Relaxed structures: Pnma Ni2Si(001) on C2/m Ga4GeO8(001)

2 cells of Ni2Si(001) on 2 of Ga4GeO8(001), with [110] along [010]; the film is strained by +3.4% and −2.5% in the plane and −0.4% along its normal. The learned potential PET-MAD placed the film on the substrate, for up to three pairs of terminations. DFT then relaxed up to 6 Å on each side of the interface, with the rest of the substrate held and the rest of the film rigid, and the same atoms of each slab alone.

The interface (24 Ga, 6 Ge, 32 Ni, 48 O and 16 Si atoms), relaxed in r2SCAN+rVV10:
126
Lattice="-6.0142 0 0 1.5036 -6.0915 0 0 0 50.4" pbc="T T F"
O -3.004 -4.791 6.971
O 0.003 -4.791 6.971
O -3.006 -1.388 7.676
O 0.001 -1.388 7.676
Ga -4.51 -0.248 7.883
Ga -1.502 -0.248 7.883
Ga -3.006 -3.309 7.996
Ga 0.001 -3.309 7.996
O -4.51 -3.444 9.057
O -1.503 -3.444 9.057
O -3.008 -5.704 9.729
O -0.001 -5.704 9.729
Ge -4.511 -4.696 10.477
Ge -1.504 -4.696 10.477
O -3.007 -3.654 11.086
O 0 -3.654 11.086
O -4.511 -5.506 12.138
O -1.504 -5.506 12.138
Ga -3.007 -2.742 12.645
Ga 0 -2.742 12.645
O -4.511 -1.728 12.823
O -1.504 -1.728 12.823
Ga -3.007 -5.924 13.255
Ga 0 -5.924 13.255
O -3.007 -4.006 14.029
O 0 -4.006 14.029
O -3.007 -0.048 14.613
O 0 -0.048 14.613
Ga -4.511 -4.221 15.387
Ga -1.504 -4.221 15.387
O -4.511 -2.326 15.819
O -1.504 -2.326 15.819
Ga -3.007 -1.312 15.998
Ga 0 -1.312 15.998
O -3.007 -4.64 16.504
O 0 -4.64 16.504
O -3.007 -0.442 17.624
O 0 -0.442 17.624
Ge -3.007 -5.412 18.165
Ge 0 -5.412 18.165
O -4.511 -4.292 18.706
O -1.504 -4.292 18.706
O -4.511 -0.093 19.826
O -1.504 -0.093 19.826
Ga -4.511 -3.421 20.332
Ga -1.504 -3.421 20.332
O -3.007 -2.407 20.511
O 0 -2.407 20.511
Ga -3.007 -0.512 20.943
Ga 0 -0.512 20.943
O -4.511 -4.685 21.717
O -1.504 -4.685 21.717
O -4.511 -0.727 22.3
O -1.504 -0.727 22.3
Ga -3.007 -4.9 23.075
Ga 0 -4.9 23.075
O -3.007 -3.005 23.507
O 0 -3.005 23.507
Ga -4.511 -1.991 23.685
Ga -1.504 -1.991 23.685
O -4.512 -5.361 24.153
O -1.506 -5.331 24.169
O -4.514 -1.127 25.33
O -1.511 -1.123 25.336
Ge -4.514 -6.076 25.837
Ge -1.517 -6.054 25.832
O -3.049 -4.948 26.3
O 0.028 -4.941 26.296
O -1.547 -2.94 27.64
O -0.008 -0.589 27.633
O -3.019 -0.47 27.602
Ga 0.024 -3.833 27.739
O -4.482 -2.8 27.741
Ga -3.047 -3.933 27.82
Ga -1.528 -1.233 28.499
Ga -4.488 -1.12 28.681
O -3.377 -4.773 29.428
O 0.053 -4.4 29.495
Si -4.619 -4.386 30.497
Si -2.354 -1.387 30.713
Ni -4.234 -0.155 30.813
Ni -0.587 -2.928 30.915
Ni -4.14 -2.525 31.666
Ni -0.369 -5.578 31.809
Si -2.105 -4.179 32.108
Si 0.083 -1.087 32.08
Ni -4.157 -4.954 32.616
Ni -1.925 -1.983 32.831
Ni -3.816 -0.423 33.312
Ni -0.02 -3.469 33.354
Si -3.983 -2.673 34.011
Si -0.228 -5.713 34.05
Ni -2.236 -4.144 34.379
Ni 0.018 -1.093 34.37
Ni -4.628 -4.564 35.195
Ni -2.4 -1.5 35.216
Si -2.89 -6.027 35.568
Si -0.645 -2.967 35.575
Ni -0.831 -5.218 36.254
Ni -4.59 -2.172 36.254
Ni -2.709 -3.695 36.819
Ni -0.454 -0.649 36.819
Si -4.768 -4.499 37.504
Si -2.512 -1.453 37.504
Ni -2.767 -6.087 37.861
Ni -0.511 -3.042 37.861
Ni -0.371 -5.655 38.691
Ni -4.13 -2.61 38.691
Si -2.137 -4.186 39.02
Si 0.118 -1.14 39.02
Ni -4.205 -4.986 39.744
Ni -1.95 -1.94 39.744
Ni -0.062 -3.458 40.298
Ni -3.821 -0.413 40.298
Si -0.251 -5.708 40.977
Si -4.01 -2.662 40.977
Ni -2.274 -4.128 41.248
Ni -0.018 -1.082 41.248
Ni -4.691 -4.518 42.21
Ni -2.435 -1.473 42.21
Si -2.951 -5.966 42.707
Si -0.696 -2.92 42.707
Ni -0.866 -5.189 43.079
Ni -4.625 -2.143 43.079
Ni -2.765 -3.637 43.478
Ni -0.509 -0.591 43.478

The strained slab of Pnma Ni2Si(001) alone (32 Ni and 16 Si atoms), relaxed in r2SCAN+rVV10:
48
Lattice="-6.0142 0 0 1.5036 -6.0915 0 0 0 25.92" pbc="T T F"
Si -4.681 -4.443 6.519
Si -2.426 -1.397 6.519
Ni -2.793 -6.013 6.838
Ni -0.537 -2.967 6.838
Ni -0.407 -5.504 7.58
Ni -4.166 -2.458 7.58
Si -2.205 -4.076 7.879
Si 0.05 -1.03 7.879
Ni -4.188 -4.955 8.688
Ni -1.933 -1.909 8.688
Ni -0.03 -3.422 9.231
Ni -3.789 -0.377 9.231
Si -0.216 -5.676 9.881
Si -3.975 -2.63 9.881
Ni -2.228 -4.106 10.215
Ni 0.027 -1.06 10.215
Ni -4.644 -4.499 11.1
Ni -2.389 -1.454 11.1
Si -2.911 -5.965 11.437
Si -0.655 -2.92 11.437
Ni -0.834 -5.17 12.12
Ni -4.593 -2.124 12.12
Ni -2.712 -3.647 12.685
Ni -0.457 -0.601 12.685
Si -4.771 -4.451 13.37
Si -2.516 -1.405 13.37
Ni -2.77 -6.04 13.727
Ni -0.515 -2.994 13.727
Ni -0.374 -5.607 14.557
Ni -4.133 -2.562 14.557
Si -2.14 -4.138 14.886
Si 0.115 -1.092 14.886
Ni -4.208 -4.938 15.61
Ni -1.953 -1.892 15.61
Ni -0.065 -3.411 16.164
Ni -3.824 -0.365 16.164
Si -0.254 -5.66 16.843
Si -4.013 -2.614 16.843
Ni -2.277 -4.08 17.114
Ni -0.022 -1.034 17.114
Ni -4.694 -4.471 18.076
Ni -2.439 -1.425 18.076
Si -2.955 -5.918 18.573
Si -0.699 -2.873 18.573
Ni -0.869 -5.141 18.945
Ni -4.628 -2.095 18.945
Ni -2.768 -3.589 19.344
Ni -0.513 -0.543 19.344

The interface (24 Ga, 6 Ge, 32 Ni, 48 O and 16 Si atoms), relaxed in r2SCAN+rVV10:
126
Lattice="-6.0142 0 0 1.5036 -6.0915 0 0 0 50.4" pbc="T T F"
O -3.004 -4.791 7.049
O 0.003 -4.791 7.049
O -3.006 -1.388 7.754
O 0.001 -1.388 7.754
Ga -4.51 -0.248 7.962
Ga -1.502 -0.248 7.962
Ga -3.006 -3.309 8.075
Ga 0.001 -3.309 8.075
O -4.51 -3.444 9.135
O -1.503 -3.444 9.135
O -3.008 -5.704 9.807
O -0.001 -5.704 9.807
Ge -4.511 -4.696 10.555
Ge -1.504 -4.696 10.555
O -3.007 -3.654 11.164
O 0 -3.654 11.164
O -4.511 -5.506 12.216
O -1.504 -5.506 12.216
Ga -3.007 -2.742 12.723
Ga 0 -2.742 12.723
O -4.511 -1.728 12.901
O -1.504 -1.728 12.901
Ga -3.007 -5.924 13.333
Ga 0 -5.924 13.333
O -3.007 -4.006 14.108
O 0 -4.006 14.108
O -3.007 -0.048 14.691
O 0 -0.048 14.691
Ga -4.511 -4.221 15.465
Ga -1.504 -4.221 15.465
O -4.511 -2.326 15.898
O -1.504 -2.326 15.898
Ga -3.007 -1.312 16.076
Ga 0 -1.312 16.076
O -3.007 -4.64 16.583
O 0 -4.64 16.583
O -3.007 -0.442 17.702
O 0 -0.442 17.702
Ge -3.007 -5.412 18.243
Ge 0 -5.412 18.243
O -4.511 -4.292 18.784
O -1.504 -4.292 18.784
O -4.511 -0.093 19.904
O -1.504 -0.093 19.904
Ga -4.511 -3.421 20.41
Ga -1.504 -3.421 20.41
O -3.007 -2.407 20.589
O 0 -2.407 20.589
Ga -3.007 -0.512 21.021
Ga 0 -0.512 21.021
O -4.511 -4.685 21.796
O -1.504 -4.685 21.796
O -4.511 -0.727 22.379
O -1.504 -0.727 22.379
Ga -3.007 -4.9 23.153
Ga 0 -4.9 23.153
O -3.007 -3.005 23.585
O 0 -3.005 23.585
Ga -4.511 -1.991 23.764
Ga -1.504 -1.991 23.764
O -1.512 -5.355 24.245
O -4.507 -5.345 24.247
O -4.511 -1.133 25.412
O -1.509 -1.144 25.405
Ge -1.502 -6.089 25.925
Ge 1.493 -6.079 25.913
O -0.024 -4.946 26.343
O -3.003 -4.977 26.451
O -0.038 -0.669 27.625
O -2.967 -0.613 27.684
Ga -0.064 -3.87 27.805
O -4.515 -2.973 27.787
Ga -3.046 -4.027 28.033
O -1.562 -2.934 28.165
Ga -4.504 -1.254 28.524
Ga -1.472 -0.948 28.907
O 0.044 -5.033 29.243
O -3.05 -4.729 29.72
Ni -1.719 -3.098 30.493
Ni -5.176 -0.291 30.527
Si -0.025 -4.67 30.876
Si -3.577 -1.739 30.902
Ni -3.81 -4.083 31.422
Ni -1.488 -0.887 31.458
Ni 0.35 -2.528 31.925
Ni -1.877 -5.609 32.181
Si -1.721 -3.338 32.707
Si -5.485 -0.299 32.771
Ni 0.304 -4.913 33.107
Ni -3.494 -1.908 33.147
Ni -3.347 -4.47 33.928
Ni -1.06 -1.494 33.918
Si -5.11 -3.032 34.292
Si -2.785 -0.028 34.333
Ni -1.141 -3.866 34.964
Ni -4.888 -0.796 34.982
Ni 0.753 -5.372 35.555
Ni -3.006 -2.327 35.564
Si -3.201 -4.574 36.233
Si -0.946 -1.528 36.233
Ni -1.443 -6.032 36.589
Ni -5.202 -2.986 36.589
Ni -1.595 -3.399 37.427
Ni -5.354 -0.353 37.427
Si 0.163 -4.856 37.783
Si -3.596 -1.81 37.783
Ni -3.791 -4.053 38.466
Ni -1.536 -1.007 38.466
Ni -1.917 -5.577 38.989
Ni 0.339 -2.532 38.989
Si -1.693 -3.362 39.743
Si -5.452 -0.316 39.743
Ni 0.285 -4.917 40.053
Ni -3.474 -1.871 40.053
Ni -3.32 -4.509 40.877
Ni -1.064 -1.463 40.877
Si -1.357 -6.056 41.2
Si -5.116 -3.01 41.2
Ni -1.155 -3.839 42.086
Ni -4.914 -0.793 42.086
Ni 0.757 -5.376 42.443
Ni -3.002 -2.33 42.443
Si -3.21 -4.574 43.165
Si -0.955 -1.528 43.165
Ni -1.408 -6.087 43.368
Ni -5.167 -3.041 43.368

The strained slab of Pnma Ni2Si(001) alone (32 Ni and 16 Si atoms), relaxed in r2SCAN+rVV10:
48
Lattice="-6.0142 0 0 1.5036 -6.0915 0 0 0 25.92" pbc="T T F"
Ni -1.59 -3.382 6.576
Ni -5.349 -0.336 6.575
Si 0.189 -4.887 6.787
Si -3.57 -1.841 6.787
Ni -3.783 -4.076 7.483
Ni -1.528 -1.03 7.482
Ni -1.868 -5.608 7.867
Ni 0.387 -2.562 7.867
Si -1.711 -3.344 8.74
Si -5.47 -0.298 8.739
Ni 0.262 -4.914 9.085
Ni -3.497 -1.868 9.085
Ni -3.349 -4.482 9.889
Ni -1.094 -1.437 9.889
Si -1.358 -6.061 10.231
Si -5.117 -3.016 10.231
Ni -1.151 -3.836 10.938
Ni -4.91 -0.79 10.938
Ni 0.725 -5.362 11.516
Ni -3.034 -2.316 11.516
Si -3.228 -4.563 12.184
Si -0.973 -1.518 12.184
Ni -1.47 -6.021 12.54
Ni -5.229 -2.975 12.54
Ni -1.623 -3.388 13.378
Ni -5.381 -0.342 13.378
Si 0.136 -4.845 13.734
Si -3.623 -1.8 13.734
Ni -3.818 -4.042 14.417
Ni -1.563 -0.996 14.417
Ni -1.944 -5.567 14.939
Ni 0.311 -2.521 14.939
Si -1.72 -3.351 15.694
Si -5.479 -0.306 15.694
Ni 0.258 -4.906 16.004
Ni -3.501 -1.86 16.004
Ni -3.347 -4.498 16.828
Ni -1.091 -1.452 16.828
Si -1.384 -6.045 17.151
Si -5.143 -3 17.151
Ni -1.182 -3.828 18.037
Ni -4.941 -0.783 18.037
Ni 0.73 -5.365 18.393
Ni -3.029 -2.32 18.393
Si -3.237 -4.563 19.116
Si -0.982 -1.517 19.116
Ni -1.435 -6.076 19.319
Ni -5.194 -3.03 19.319

The interface (24 Ga, 6 Ge, 32 Ni, 48 O and 16 Si atoms), relaxed in r2SCAN+rVV10:
126
Lattice="-6.0142 0 0 1.5036 -6.0915 0 0 0 50.4" pbc="T T F"
O -3.004 -4.791 6.964
O 0.003 -4.791 6.964
O -3.006 -1.388 7.668
O 0.001 -1.388 7.668
Ga -4.51 -0.248 7.876
Ga -1.502 -0.248 7.876
Ga -3.006 -3.309 7.989
Ga 0.001 -3.309 7.989
O -4.51 -3.444 9.05
O -1.503 -3.444 9.05
O -3.008 -5.704 9.722
O -0.001 -5.704 9.722
Ge -4.511 -4.696 10.47
Ge -1.504 -4.696 10.47
O -3.007 -3.654 11.078
O 0 -3.654 11.078
O -4.511 -5.506 12.131
O -1.504 -5.506 12.131
Ga -3.007 -2.742 12.637
Ga 0 -2.742 12.637
O -4.511 -1.728 12.816
O -1.504 -1.728 12.816
Ga -3.007 -5.924 13.248
Ga 0 -5.924 13.248
O -3.007 -4.006 14.022
O 0 -4.006 14.022
O -3.007 -0.048 14.606
O 0 -0.048 14.606
Ga -4.511 -4.221 15.38
Ga -1.504 -4.221 15.38
O -4.511 -2.326 15.812
O -1.504 -2.326 15.812
Ga -3.007 -1.312 15.991
Ga 0 -1.312 15.991
O -3.007 -4.64 16.497
O 0 -4.64 16.497
O -3.007 -0.442 17.617
O 0 -0.442 17.617
Ge -3.007 -5.412 18.158
Ge 0 -5.412 18.158
O -4.511 -4.292 18.699
O -1.504 -4.292 18.699
O -4.511 -0.093 19.818
O -1.504 -0.093 19.818
Ga -4.511 -3.421 20.325
Ga -1.504 -3.421 20.325
O -3.007 -2.407 20.503
O 0 -2.407 20.503
Ga -3.007 -0.512 20.936
Ga 0 -0.512 20.936
O -4.511 -4.685 21.71
O -1.504 -4.685 21.71
O -4.511 -0.727 22.293
O -1.504 -0.727 22.293
Ga -3.007 -4.9 23.068
Ga 0 -4.9 23.068
O -3.007 -3.005 23.5
O 0 -3.005 23.5
Ga -4.511 -1.991 23.678
Ga -1.504 -1.991 23.678
O -1.5 -5.352 24.155
O -4.513 -5.344 24.158
O -4.495 -1.133 25.321
O -1.507 -1.136 25.32
Ge -4.512 -6.077 25.82
Ge -1.492 -6.083 25.843
O -2.985 -4.964 26.289
O -0.019 -4.959 26.327
O 0.014 -0.623 27.523
O -2.981 -0.636 27.632
Ga -3.045 -3.889 27.758
O -4.564 -2.938 27.77
Ga -0.042 -3.962 27.89
O -1.537 -2.923 27.929
Ga -4.505 -1.183 28.588
Ga -1.419 -1.005 28.689
O -3.209 -5.038 29.229
O -0.073 -5.071 29.385
Ni -1.704 -4.676 30.428
Ni 0.238 -1.625 30.513
Si -3.877 -5.536 30.73
Si -1.755 -2.455 30.997
Ni 0.378 -4.178 31.218
Ni -3.537 -1.11 31.21
Ni -3.279 -3.77 32.087
Ni -1.144 -0.577 32.191
Si -1.346 -5.312 32.532
Si -4.979 -2.363 32.534
Ni -4.925 -0.072 33.129
Ni -1.099 -3.043 33.164
Ni 0.772 -4.57 33.72
Ni -3.002 -1.536 33.718
Si -3.17 -3.786 34.403
Si -0.924 -0.744 34.438
Ni -1.43 -5.251 34.783
Ni -5.189 -2.204 34.784
Ni -3.825 -5.662 35.599
Ni -1.576 -2.629 35.61
Si 0.177 -4.093 35.966
Si -3.582 -1.047 35.966
Ni -3.777 -3.29 36.649
Ni -1.521 -0.244 36.649
Ni -1.897 -4.812 37.218
Ni 0.358 -1.766 37.218
Si -3.957 -5.614 37.902
Si -1.702 -2.568 37.902
Ni 0.3 -4.156 38.256
Ni -3.459 -1.111 38.256
Ni -3.317 -3.728 39.087
Ni -1.061 -0.682 39.087
Si -1.314 -5.309 39.466
Si -5.073 -2.263 39.466
Ni -1.117 -3.067 40.129
Ni -4.876 -0.021 40.129
Ni 0.752 -4.595 40.651
Ni -3.007 -1.55 40.651
Si -3.184 -3.809 41.358
Si -0.928 -0.763 41.358
Ni -1.462 -5.224 41.784
Ni -5.221 -2.178 41.784
Ni -3.808 -5.724 42.56
Ni -1.552 -2.678 42.56
Si 0.24 -4.164 42.927
Si -3.519 -1.118 42.927
Ni -3.759 -3.325 43.446
Ni -1.504 -0.279 43.446

The strained slab of Pnma Ni2Si(001) alone (32 Ni and 16 Si atoms), relaxed in r2SCAN+rVV10:
48
Lattice="-6.0142 0 0 1.5036 -6.0915 0 0 0 26.88" pbc="T T F"
Ni -1.82 -4.892 6.929
Ni 0.435 -1.847 6.929
Si -3.858 -5.714 7.404
Si -1.603 -2.668 7.404
Ni 0.394 -4.241 7.82
Ni -3.365 -1.195 7.82
Ni -3.282 -3.738 8.584
Ni -1.027 -0.692 8.584
Si -1.236 -5.362 9.009
Si -4.994 -2.317 9.009
Ni -1.07 -3.091 9.699
Ni -4.829 -0.046 9.699
Ni 0.824 -4.606 10.255
Ni -2.935 -1.56 10.255
Si -3.112 -3.817 10.897
Si -0.857 -0.771 10.897
Ni -1.374 -5.265 11.278
Ni -5.133 -2.22 11.278
Ni -3.786 -5.678 12.126
Ni -1.53 -2.632 12.126
Si 0.218 -4.094 12.47
Si -3.541 -1.049 12.47
Ni -3.736 -3.291 13.153
Ni -1.48 -0.245 13.153
Ni -1.856 -4.814 13.722
Ni 0.399 -1.768 13.722
Si -3.917 -5.615 14.405
Si -1.661 -2.57 14.405
Ni 0.341 -4.158 14.76
Ni -3.418 -1.112 14.76
Ni -3.276 -3.729 15.591
Ni -1.02 -0.683 15.591
Si -1.273 -5.311 15.97
Si -5.032 -2.265 15.97
Ni -1.076 -3.068 16.633
Ni -4.835 -0.022 16.633
Ni 0.793 -4.597 17.155
Ni -2.966 -1.551 17.155
Si -3.143 -3.81 17.862
Si -0.887 -0.765 17.862
Ni -1.421 -5.226 18.287
Ni -5.18 -2.18 18.287
Ni -3.767 -5.725 19.064
Ni -1.511 -2.68 19.064
Si 0.281 -4.165 19.43
Si -3.478 -1.12 19.43
Ni -3.718 -3.326 19.949
Ni -1.463 -0.281 19.949
